Relaxed structures: Fm-3m Ag(110) on Fm-3m AgCl(110)

2 cells of Ag(110) on 1 of AgCl(110), with [001] along [1-10]; the film is strained by −4.7% and −4.7% in the plane and +6.1% along its normal. The learned potential PET-MAD placed the film on the substrate, for up to three pairs of terminations. DFT then relaxed up to 6 Å on each side of the interface, with the rest of the substrate held and the rest of the film rigid, and the same atoms of each slab alone.

The interface (28 Ag and 12 Cl atoms), relaxed in r2SCAN+rVV10:
40
Lattice="3.8906 0 0 0 5.5021 0 0 0 48" pbc="T T F"
Cl 1.954 0.021 6.933
Ag 1.941 2.767 7.256
Ag 0.01 0.017 8.824
Cl 3.887 2.77 9.055
Cl 1.954 0.006 10.908
Ag 1.94 2.75 10.998
Ag 0 0 12.897
Cl 0 2.751 12.897
Cl 1.945 0 14.843
Ag 1.945 2.751 14.843
Ag 0 0 16.788
Cl 0 2.751 16.788
Cl 1.945 0 18.733
Ag 1.945 2.751 18.733
Ag 0 0 20.678
Cl 0 2.751 20.678
Cl 1.945 0 22.624
Ag 1.945 2.751 22.624
Cl 0.017 2.747 24.517
Ag 0.018 5.497 24.625
Ag 2.023 2.758 26.421
Cl 2.012 0.005 26.575
Cl 0.155 2.752 28.265
Ag 3.2 0.001 28.897
Ag 1.269 1.38 30.409
Ag 1.27 4.114 30.405
Ag 3.202 2.745 31.932
Ag 3.194 5.496 31.875
Ag 1.255 1.371 33.463
Ag 1.255 4.117 33.461
Ag 3.201 2.744 34.997
Ag 3.205 5.494 34.966
Ag 1.254 1.368 36.518
Ag 1.254 4.119 36.518
Ag 3.197 2.746 38.042
Ag 3.197 5.497 38.042
Ag 1.251 1.367 39.606
Ag 1.251 4.118 39.606
Ag 3.194 2.743 41.078
Ag 3.194 5.494 41.078

The slab of Fm-3m AgCl(110) alone (12 Ag and 12 Cl atoms), relaxed in r2SCAN+rVV10:
24
Lattice="3.8906 0 0 0 5.5021 0 0 0 35.84" pbc="T T F"
Cl 1.954 0.021 7.079
Ag 1.941 2.767 7.401
Ag 0.01 0.017 8.97
Cl 3.887 2.77 9.2
Cl 1.954 0.006 11.054
Ag 1.94 2.75 11.143
Ag 0 0 13.043
Cl 0 2.751 13.043
Cl 1.945 0 14.988
Ag 1.945 2.751 14.988
Ag 0 0 16.933
Cl 0 2.751 16.933
Cl 1.945 0 18.879
Ag 1.945 2.751 18.879
Ag 0 0 20.824
Cl 0 2.751 20.824
Cl 1.945 0 22.769
Ag 1.945 2.751 22.769
Ag 3.888 0.001 24.663
Cl 3.882 2.748 24.771
Cl 1.946 5.499 26.585
Ag 1.958 2.728 26.912
Ag 0.001 4.72 28.209
Cl 0.015 2.26 28.761

The strained slab of Fm-3m Ag(110) alone (16 Ag atoms), relaxed in r2SCAN+rVV10:
16
Lattice="3.8906 0 0 0 5.5021 0 0 0 24" pbc="T T F"
Ag 1.271 1.372 6.672
Ag 1.271 4.123 6.672
Ag 3.218 2.747 8.144
Ag 3.218 5.498 8.144
Ag 1.274 1.372 9.708
Ag 1.274 4.123 9.708
Ag 3.22 2.747 11.232
Ag 3.22 5.498 11.232
Ag 1.276 1.37 12.768
Ag 1.276 4.121 12.768
Ag 3.219 2.749 14.291
Ag 3.219 5.5 14.291
Ag 1.272 1.37 15.855
Ag 1.272 4.121 15.855
Ag 3.215 2.745 17.328
Ag 3.215 5.497 17.328
